Relaxed structures from a DFT study of SiBr4 adsorbed on bare TiN(100)

They can include metastable forms and reference structures, such as a clean host or a free molecule. Learned potentials proposed many of the starting structures, and made any amorphous part.

A slab (4 Br, 52 N, 1 Si and 52 Ti atoms), relaxed in r2SCAN+rVV10 with the first 52 atoms held:
109
Lattice="10.77 0 0 0 10.77 0 0 0 27" pbc="T T F"
N 0 0 5
Ti 2.071 0.414 5
N 4.142 0.828 5
Ti 6.213 1.243 5
N 8.285 1.657 5
Ti 10.356 2.071 5
N 1.657 2.485 5
Ti 3.728 2.9 5
N 5.799 3.314 5
Ti 7.87 3.728 5
N 9.941 4.142 5
Ti 1.243 4.557 5
N 3.314 4.971 5
Ti 5.385 5.385 5
N 7.456 5.799 5
Ti 9.527 6.213 5
N 0.828 6.628 5
Ti 2.9 7.042 5
N 4.971 7.456 5
Ti 7.042 7.87 5
N 9.113 8.285 5
Ti 0.414 8.699 5
N 2.485 9.113 5
Ti 4.557 9.527 5
N 6.628 9.941 5
Ti 8.699 10.356 5
Ti 0 0 7.112
N 2.071 0.414 7.112
Ti 4.142 0.828 7.112
N 6.213 1.243 7.112
Ti 8.285 1.657 7.112
N 10.356 2.071 7.112
Ti 1.657 2.485 7.112
N 3.728 2.9 7.112
Ti 5.799 3.314 7.112
N 7.87 3.728 7.112
Ti 9.941 4.142 7.112
N 1.243 4.557 7.112
Ti 3.314 4.971 7.112
N 5.385 5.385 7.112
Ti 7.456 5.799 7.112
N 9.527 6.213 7.112
Ti 0.828 6.628 7.112
N 2.9 7.042 7.112
Ti 4.971 7.456 7.112
N 7.042 7.87 7.112
Ti 9.113 8.285 7.112
N 0.414 8.699 7.112
Ti 2.485 9.113 7.112
N 4.557 9.527 7.112
Ti 6.628 9.941 7.112
N 8.699 10.356 7.112
Ti 2.091 0.402 9.226
Ti 6.201 1.217 9.23
N 8.281 1.65 9.243
Ti 10.36 2.07 9.228
N 1.657 2.484 9.244
Ti 3.728 2.89 9.212
N 5.801 3.31 9.237
Ti 7.876 3.719 9.22
N 9.943 4.142 9.239
Ti 1.242 4.562 9.227
N 3.312 4.974 9.239
Ti 5.382 5.398 9.208
N 7.456 5.801 9.24
Ti 9.526 6.214 9.221
N 0.832 6.633 9.244
Ti 2.909 7.066 9.223
Ti 7.021 7.884 9.233
N 9.111 8.286 9.245
Ti 0.431 8.703 9.235
Ti 8.68 10.352 9.232
N 0.001 10.768 9.248
N 4.142 0.827 9.253
N 4.969 7.458 9.253
N 2.491 9.117 9.261
Ti 4.557 9.527 9.252
N 6.622 9.938 9.261
Ti 8.282 1.649 11.238
Ti 1.659 2.485 11.246
Ti 5.803 3.319 11.224
Ti 9.946 4.14 11.235
Ti 3.311 4.973 11.238
Ti 7.463 5.796 11.23
Ti 0.828 6.638 11.238
Ti 9.106 8.287 11.238
Ti 0.005 10.764 11.239
N 2.054 0.414 11.311
Ti 4.126 0.891 11.338
N 6.214 1.26 11.342
N 3.728 2.933 11.301
N 5.399 5.356 11.297
N 2.882 7.04 11.306
Ti 4.979 7.393 11.339
N 7.049 7.85 11.347
N 4.567 9.53 11.312
N 10.356 2.07 11.377
N 7.875 3.724 11.371
N 1.242 4.562 11.375
N 9.529 6.211 11.373
N 0.412 8.698 11.381
Ti 2.526 9.126 11.35
Ti 6.597 9.93 11.355
N 8.704 10.355 11.372
Br 3.625 1.271 13.949
Br 4.658 6.843 13.945
Si 3.781 9.377 14.013
Br 6.217 9.856 14.046
Br 3.327 9.281 16.219

A slab (4 Br, 52 N, 1 Si and 52 Ti atoms), relaxed in r2SCAN+rVV10 with the first 52 atoms held:
109
Lattice="10.77 0 0 0 10.77 0 0 0 27" pbc="T T F"
N 0 0 5
Ti 2.071 0.414 5
N 4.142 0.828 5
Ti 6.213 1.243 5
N 8.285 1.657 5
Ti 10.356 2.071 5
N 1.657 2.485 5
Ti 3.728 2.9 5
N 5.799 3.314 5
Ti 7.87 3.728 5
N 9.941 4.142 5
Ti 1.243 4.557 5
N 3.314 4.971 5
Ti 5.385 5.385 5
N 7.456 5.799 5
Ti 9.527 6.213 5
N 0.828 6.628 5
Ti 2.9 7.042 5
N 4.971 7.456 5
Ti 7.042 7.87 5
N 9.113 8.285 5
Ti 0.414 8.699 5
N 2.485 9.113 5
Ti 4.557 9.527 5
N 6.628 9.941 5
Ti 8.699 10.356 5
Ti 0 0 7.112
N 2.071 0.414 7.112
Ti 4.142 0.828 7.112
N 6.213 1.243 7.112
Ti 8.285 1.657 7.112
N 10.356 2.071 7.112
Ti 1.657 2.485 7.112
N 3.728 2.9 7.112
Ti 5.799 3.314 7.112
N 7.87 3.728 7.112
Ti 9.941 4.142 7.112
N 1.243 4.557 7.112
Ti 3.314 4.971 7.112
N 5.385 5.385 7.112
Ti 7.456 5.799 7.112
N 9.527 6.213 7.112
Ti 0.828 6.628 7.112
N 2.9 7.042 7.112
Ti 4.971 7.456 7.112
N 7.042 7.87 7.112
Ti 9.113 8.285 7.112
N 0.414 8.699 7.112
Ti 2.485 9.113 7.112
N 4.557 9.527 7.112
Ti 6.628 9.941 7.112
N 8.699 10.356 7.112
Ti 2.059 0.409 9.226
N 4.141 0.828 9.238
Ti 6.217 1.248 9.22
N 8.288 1.657 9.242
Ti 10.358 2.057 9.228
N 1.654 2.488 9.241
Ti 3.728 2.901 9.224
N 5.801 3.315 9.241
Ti 7.868 3.754 9.218
N 9.94 4.145 9.246
Ti 1.234 4.57 9.227
N 3.315 4.973 9.242
Ti 5.403 5.388 9.218
Ti 9.515 6.231 9.24
Ti 2.886 7.039 9.228
N 4.972 7.457 9.242
Ti 7.062 7.851 9.228
N 9.113 8.284 9.236
Ti 0.397 8.693 9.241
N 2.483 9.11 9.242
Ti 4.559 9.528 9.22
N 6.633 9.938 9.244
Ti 8.716 10.337 9.233
N 0 10.766 9.248
N 7.458 5.801 9.268
N 0.821 6.629 9.254
Ti 4.143 0.829 11.23
Ti 8.291 1.65 11.23
Ti 1.655 2.492 11.233
Ti 5.806 3.317 11.239
Ti 9.935 4.145 11.242
Ti 3.31 4.972 11.231
Ti 4.979 7.454 11.235
Ti 2.494 9.11 11.236
Ti 6.62 9.948 11.233
Ti 0.012 0.007 11.317
N 2.088 0.42 11.348
N 7.874 3.709 11.313
N 5.367 5.38 11.32
N 9.527 6.206 11.325
Ti 0.838 6.623 11.318
N 7.028 7.878 11.345
Ti 9.088 8.286 11.321
N 0.428 8.702 11.308
N 8.687 10.366 11.347
N 6.215 1.245 11.373
N 10.355 2.078 11.364
N 3.729 2.901 11.372
N 1.245 4.55 11.369
Ti 7.452 5.79 11.44
N 2.911 7.043 11.357
N 4.559 9.531 11.372
Br 7.39 5.608 13.943
Si 9.723 8.419 13.919
Br 0.754 6.878 14.112
Br 0.124 10.52 14.058
Br 8.862 8.419 15.983

The free adsorbate (4 Br and 1 Si atoms), relaxed in r2SCAN+rVV10:
5
pbc="F F F"
Si 0 0 0
Br 2.226 0.446 0.002
Br 0.448 -2.226 -0.002
Br -2.227 -0.448 0.002
Br -0.447 2.227 -0.002

A slab (4 Br, 52 N, 1 Si and 52 Ti atoms), relaxed in rev-vdW-DF2 with the first 52 atoms held:
109
Lattice="10.7851 0 0 0 10.7851 0 0 0 27.0378" pbc="T T F"
N 0 0 5.007
Ti 2.074 0.415 5.007
N 4.148 0.829 5.007
Ti 6.222 1.245 5.007
N 8.297 1.659 5.007
Ti 10.37 2.074 5.007
N 1.659 2.489 5.007
Ti 3.733 2.904 5.007
N 5.807 3.319 5.007
Ti 7.881 3.733 5.007
N 9.955 4.148 5.007
Ti 1.245 4.563 5.007
N 3.319 4.978 5.007
Ti 5.393 5.393 5.007
N 7.466 5.807 5.007
Ti 9.54 6.222 5.007
N 0.829 6.637 5.007
Ti 2.904 7.052 5.007
N 4.978 7.466 5.007
Ti 7.052 7.881 5.007
N 9.126 8.297 5.007
Ti 0.415 8.711 5.007
N 2.489 9.126 5.007
Ti 4.563 9.54 5.007
N 6.637 9.955 5.007
Ti 8.711 10.37 5.007
Ti 0 0 7.122
N 2.074 0.415 7.122
Ti 4.148 0.829 7.122
N 6.222 1.245 7.122
Ti 8.297 1.659 7.122
N 10.37 2.074 7.122
Ti 1.659 2.489 7.122
N 3.733 2.904 7.122
Ti 5.807 3.319 7.122
N 7.881 3.733 7.122
Ti 9.955 4.148 7.122
N 1.245 4.563 7.122
Ti 3.319 4.978 7.122
N 5.393 5.393 7.122
Ti 7.466 5.807 7.122
N 9.54 6.222 7.122
Ti 0.829 6.637 7.122
N 2.904 7.052 7.122
Ti 4.978 7.466 7.122
N 7.052 7.881 7.122
Ti 9.126 8.297 7.122
N 0.415 8.711 7.122
Ti 2.489 9.126 7.122
N 4.563 9.54 7.122
Ti 6.637 9.955 7.122
N 8.711 10.37 7.122
Ti 2.039 0.433 9.233
N 4.147 0.829 9.25
Ti 6.25 1.246 9.224
Ti 3.706 2.902 9.224
N 5.808 3.319 9.25
Ti 7.917 3.715 9.233
Ti 1.226 4.528 9.233
Ti 5.399 5.401 9.226
Ti 9.542 6.195 9.224
N 0.831 6.636 9.25
Ti 2.912 7.045 9.226
N 4.978 7.467 9.247
Ti 7.043 7.888 9.226
N 9.125 8.297 9.25
Ti 0.413 8.738 9.224
Ti 4.557 9.532 9.226
Ti 8.729 10.406 9.234
N 10.779 0.01 9.277
N 8.306 1.665 9.277
Ti 10.37 2.074 9.347
N 1.65 2.483 9.277
N 9.961 4.138 9.277
N 3.314 4.975 9.25
N 7.469 5.802 9.25
N 2.486 9.131 9.25
N 6.642 9.958 9.25
Ti 4.161 0.822 11.237
Ti 5.795 3.326 11.237
Ti 3.32 4.987 11.244
Ti 7.457 5.809 11.244
Ti 0.837 6.65 11.237
Ti 4.978 7.467 11.245
Ti 9.118 8.283 11.237
Ti 2.498 9.124 11.244
Ti 6.635 9.946 11.244
N 2.093 0.399 11.334
N 6.185 1.237 11.311
N 3.77 2.911 11.311
N 7.862 3.749 11.334
N 1.26 4.582 11.334
N 9.533 6.259 11.311
N 0.422 8.674 11.311
N 8.695 10.351 11.334
Ti 8.214 1.651 11.389
Ti 1.741 2.497 11.389
Ti 9.947 4.23 11.389
N 5.393 5.397 11.382
N 2.908 7.052 11.382
N 7.047 7.881 11.382
N 4.563 9.536 11.382
Ti 0.008 10.703 11.389
N 10.37 2.074 11.791
Si 10.37 2.074 13.698
Br 7.76 1.552 13.962
Br 2.195 2.595 13.962
Br 9.849 4.685 13.962
Br 0.107 10.25 13.962

A slab (4 Br, 52 N, 1 Si and 52 Ti atoms), relaxed in vdW-DF2 with the first 52 atoms held:
109
Lattice="11.0371 0 0 0 11.0371 0 0 0 27.6696" pbc="T T F"
N 0 0 5.124
Ti 2.122 0.424 5.124
N 4.245 0.849 5.124
Ti 6.367 1.274 5.124
N 8.491 1.698 5.124
Ti 10.613 2.122 5.124
N 1.698 2.547 5.124
Ti 3.821 2.972 5.124
N 5.943 3.396 5.124
Ti 8.065 3.821 5.124
N 10.188 4.245 5.124
Ti 1.274 4.67 5.124
N 3.396 5.094 5.124
Ti 5.519 5.519 5.124
N 7.641 5.943 5.124
Ti 9.763 6.367 5.124
N 0.849 6.792 5.124
Ti 2.972 7.217 5.124
N 5.094 7.641 5.124
Ti 7.217 8.065 5.124
N 9.339 8.491 5.124
Ti 0.424 8.915 5.124
N 2.547 9.339 5.124
Ti 4.67 9.763 5.124
N 6.792 10.188 5.124
Ti 8.915 10.613 5.124
Ti 0 0 7.288
N 2.122 0.424 7.288
Ti 4.245 0.849 7.288
N 6.367 1.274 7.288
Ti 8.491 1.698 7.288
N 10.613 2.122 7.288
Ti 1.698 2.547 7.288
N 3.821 2.972 7.288
Ti 5.943 3.396 7.288
N 8.065 3.821 7.288
Ti 10.188 4.245 7.288
N 1.274 4.67 7.288
Ti 3.396 5.094 7.288
N 5.519 5.519 7.288
Ti 7.641 5.943 7.288
N 9.763 6.367 7.288
Ti 0.849 6.792 7.288
N 2.972 7.217 7.288
Ti 5.094 7.641 7.288
N 7.217 8.065 7.288
Ti 9.339 8.491 7.288
N 0.424 8.915 7.288
Ti 2.547 9.339 7.288
N 4.67 9.763 7.288
Ti 6.792 10.188 7.288
N 8.915 10.613 7.288
Ti 6.404 1.276 9.442
Ti 3.784 2.969 9.442
Ti 5.527 5.527 9.439
Ti 9.766 6.331 9.442
Ti 2.981 7.208 9.439
Ti 7.208 8.074 9.439
Ti 0.422 8.951 9.442
Ti 4.661 9.755 9.439
N 11.03 0.012 9.513
Ti 2.074 0.45 9.462
N 4.243 0.847 9.472
N 8.503 1.705 9.513
N 1.685 2.54 9.513
N 5.945 3.398 9.472
Ti 8.114 3.795 9.462
N 10.195 4.233 9.513
Ti 1.248 4.62 9.462
N 3.39 5.091 9.473
N 7.644 5.937 9.473
N 0.851 6.79 9.472
N 5.094 7.641 9.47
N 9.337 8.492 9.472
N 2.544 9.345 9.473
N 6.798 10.191 9.473
Ti 8.94 10.662 9.462
Ti 10.613 2.123 9.605
Ti 4.271 0.834 11.498
Ti 5.917 3.411 11.498
Ti 3.396 5.114 11.509
Ti 7.621 5.943 11.509
Ti 0.864 6.818 11.498
Ti 5.094 7.641 11.512
Ti 9.324 8.464 11.498
Ti 2.568 9.339 11.509
Ti 6.792 10.167 11.509
N 2.145 0.408 11.59
N 6.327 1.264 11.556
N 3.861 2.981 11.556
N 8.043 3.837 11.591
N 1.29 4.692 11.59
N 5.518 5.525 11.634
N 9.754 6.408 11.556
N 2.978 7.218 11.634
N 7.21 8.065 11.634
N 0.434 8.874 11.556
N 4.67 9.758 11.634
N 8.898 10.59 11.59
Ti 8.375 1.693 11.699
Ti 1.813 2.552 11.699
Ti 10.182 4.36 11.699
Ti 0.005 10.922 11.699
N 10.613 2.123 12.095
Si 10.613 2.123 14.022
Br 7.84 1.569 14.314
Br 2.347 2.674 14.314
Br 10.06 4.895 14.314
Br 0.129 10.388 14.314

A slab (4 Br, 52 N, 1 Si and 52 Ti atoms), relaxed in rev-vdW-DF2 with the first 52 atoms held:
109
Lattice="10.7851 0 0 0 10.7851 0 0 0 27.0378" pbc="T T F"
N 0 0 5.007
Ti 2.074 0.415 5.007
N 4.148 0.829 5.007
Ti 6.222 1.245 5.007
N 8.297 1.659 5.007
Ti 10.37 2.074 5.007
N 1.659 2.489 5.007
Ti 3.733 2.904 5.007
N 5.807 3.319 5.007
Ti 7.881 3.733 5.007
N 9.955 4.148 5.007
Ti 1.245 4.563 5.007
N 3.319 4.978 5.007
Ti 5.393 5.393 5.007
N 7.466 5.807 5.007
Ti 9.54 6.222 5.007
N 0.829 6.637 5.007
Ti 2.904 7.052 5.007
N 4.978 7.466 5.007
Ti 7.052 7.881 5.007
N 9.126 8.297 5.007
Ti 0.415 8.711 5.007
N 2.489 9.126 5.007
Ti 4.563 9.54 5.007
N 6.637 9.955 5.007
Ti 8.711 10.37 5.007
Ti 0 0 7.122
N 2.074 0.415 7.122
Ti 4.148 0.829 7.122
N 6.222 1.245 7.122
Ti 8.297 1.659 7.122
N 10.37 2.074 7.122
Ti 1.659 2.489 7.122
N 3.733 2.904 7.122
Ti 5.807 3.319 7.122
N 7.881 3.733 7.122
Ti 9.955 4.148 7.122
N 1.245 4.563 7.122
Ti 3.319 4.978 7.122
N 5.393 5.393 7.122
Ti 7.466 5.807 7.122
N 9.54 6.222 7.122
Ti 0.829 6.637 7.122
N 2.904 7.052 7.122
Ti 4.978 7.466 7.122
N 7.052 7.881 7.122
Ti 9.126 8.297 7.122
N 0.415 8.711 7.122
Ti 2.489 9.126 7.122
N 4.563 9.54 7.122
Ti 6.637 9.955 7.122
N 8.711 10.37 7.122
Ti 2.061 0.41 9.236
Ti 6.225 1.249 9.228
Ti 10.373 2.059 9.237
Ti 3.733 2.904 9.232
Ti 7.878 3.759 9.228
Ti 1.236 4.577 9.235
Ti 5.411 5.396 9.228
Ti 9.529 6.239 9.248
Ti 2.889 7.049 9.236
Ti 7.072 7.862 9.237
N 9.126 8.296 9.245
Ti 4.565 9.541 9.229
Ti 8.729 10.353 9.242
N 4.146 0.829 9.252
N 8.299 1.66 9.255
N 1.657 2.492 9.254
N 5.809 3.32 9.254
N 9.954 4.15 9.259
N 3.32 4.979 9.254
N 7.469 5.809 9.278
N 0.823 6.639 9.264
N 4.978 7.467 9.255
Ti 0.398 8.706 9.251
N 2.486 9.123 9.255
N 6.642 9.952 9.257
N 0.001 10.781 9.259
Ti 4.149 0.831 11.244
Ti 8.301 1.653 11.244
Ti 1.658 2.495 11.246
Ti 3.316 4.979 11.244
Ti 4.984 7.465 11.249
Ti 2.497 9.123 11.25
Ti 6.63 9.961 11.246
Ti 0.011 0.008 11.33
Ti 5.813 3.322 11.252
N 7.886 3.714 11.331
Ti 9.949 4.15 11.255
N 5.374 5.388 11.336
N 9.541 6.215 11.343
Ti 0.839 6.632 11.331
Ti 9.104 8.298 11.322
N 0.427 8.713 11.328
N 2.091 0.42 11.363
N 6.224 1.247 11.387
N 10.37 2.081 11.379
N 3.734 2.905 11.387
N 1.246 4.556 11.382
Ti 7.464 5.8 11.448
N 2.915 7.053 11.371
N 7.039 7.889 11.36
N 4.565 9.544 11.387
N 8.699 10.379 11.364
Si 9.727 8.421 13.936
Br 7.402 5.628 13.956
Br 0.772 6.869 14.122
Br 0.124 10.551 14.069
Br 8.883 8.428 16.028

A slab (4 Br, 52 N, 1 Si and 52 Ti atoms), relaxed in vdW-DF2 with the first 52 atoms held:
109
Lattice="11.0371 0 0 0 11.0371 0 0 0 27.6696" pbc="T T F"
N 0 0 5.124
Ti 2.122 0.424 5.124
N 4.245 0.849 5.124
Ti 6.367 1.274 5.124
N 8.491 1.698 5.124
Ti 10.613 2.122 5.124
N 1.698 2.547 5.124
Ti 3.821 2.972 5.124
N 5.943 3.396 5.124
Ti 8.065 3.821 5.124
N 10.188 4.245 5.124
Ti 1.274 4.67 5.124
N 3.396 5.094 5.124
Ti 5.519 5.519 5.124
N 7.641 5.943 5.124
Ti 9.763 6.367 5.124
N 0.849 6.792 5.124
Ti 2.972 7.217 5.124
N 5.094 7.641 5.124
Ti 7.217 8.065 5.124
N 9.339 8.491 5.124
Ti 0.424 8.915 5.124
N 2.547 9.339 5.124
Ti 4.67 9.763 5.124
N 6.792 10.188 5.124
Ti 8.915 10.613 5.124
Ti 0 0 7.288
N 2.122 0.424 7.288
Ti 4.245 0.849 7.288
N 6.367 1.274 7.288
Ti 8.491 1.698 7.288
N 10.613 2.122 7.288
Ti 1.698 2.547 7.288
N 3.821 2.972 7.288
Ti 5.943 3.396 7.288
N 8.065 3.821 7.288
Ti 10.188 4.245 7.288
N 1.274 4.67 7.288
Ti 3.396 5.094 7.288
N 5.519 5.519 7.288
Ti 7.641 5.943 7.288
N 9.763 6.367 7.288
Ti 0.849 6.792 7.288
N 2.972 7.217 7.288
Ti 5.094 7.641 7.288
N 7.217 8.065 7.288
Ti 9.339 8.491 7.288
N 0.424 8.915 7.288
Ti 2.547 9.339 7.288
N 4.67 9.763 7.288
Ti 6.792 10.188 7.288
N 8.915 10.613 7.288
Ti 6.373 1.281 9.443
Ti 3.82 2.973 9.449
Ti 5.545 5.523 9.449
Ti 4.672 9.764 9.444
Ti 2.103 0.417 9.456
N 4.244 0.848 9.477
N 8.493 1.698 9.481
Ti 10.615 2.103 9.455
N 1.695 2.551 9.48
N 5.945 3.397 9.477
Ti 8.061 3.858 9.451
N 10.187 4.247 9.484
Ti 1.261 4.689 9.454
N 3.397 5.096 9.48
N 7.644 5.945 9.497
Ti 9.747 6.389 9.481
N 0.841 6.794 9.491
Ti 2.953 7.212 9.456
N 5.096 7.642 9.48
Ti 7.243 8.035 9.462
N 9.339 8.489 9.477
Ti 0.405 8.908 9.482
N 2.545 9.335 9.48
N 6.798 10.184 9.484
Ti 8.94 10.59 9.467
N 0 11.032 9.485
Ti 4.242 0.85 11.51
Ti 8.495 1.689 11.51
Ti 1.698 2.56 11.514
Ti 5.947 3.395 11.518
Ti 10.181 4.244 11.52
Ti 3.395 5.094 11.511
Ti 5.104 7.64 11.514
Ti 2.56 9.334 11.515
Ti 6.778 10.2 11.512
Ti 0.019 0.015 11.614
N 2.141 0.431 11.617
N 6.368 1.275 11.64
N 10.612 2.13 11.631
N 3.821 2.972 11.64
N 8.069 3.801 11.589
N 1.277 4.662 11.638
N 5.501 5.512 11.589
N 9.758 6.358 11.603
Ti 0.866 6.784 11.613
N 2.984 7.217 11.625
N 7.203 8.072 11.621
Ti 9.308 8.493 11.604
N 0.441 8.918 11.58
N 4.672 9.767 11.64
N 8.9 10.622 11.619
Ti 7.635 5.926 11.766
Br 7.532 5.748 14.312
Si 9.934 8.63 14.342
Br 0.111 10.841 14.435
Br 0.797 7.033 14.492
Br 9.093 8.634 16.474
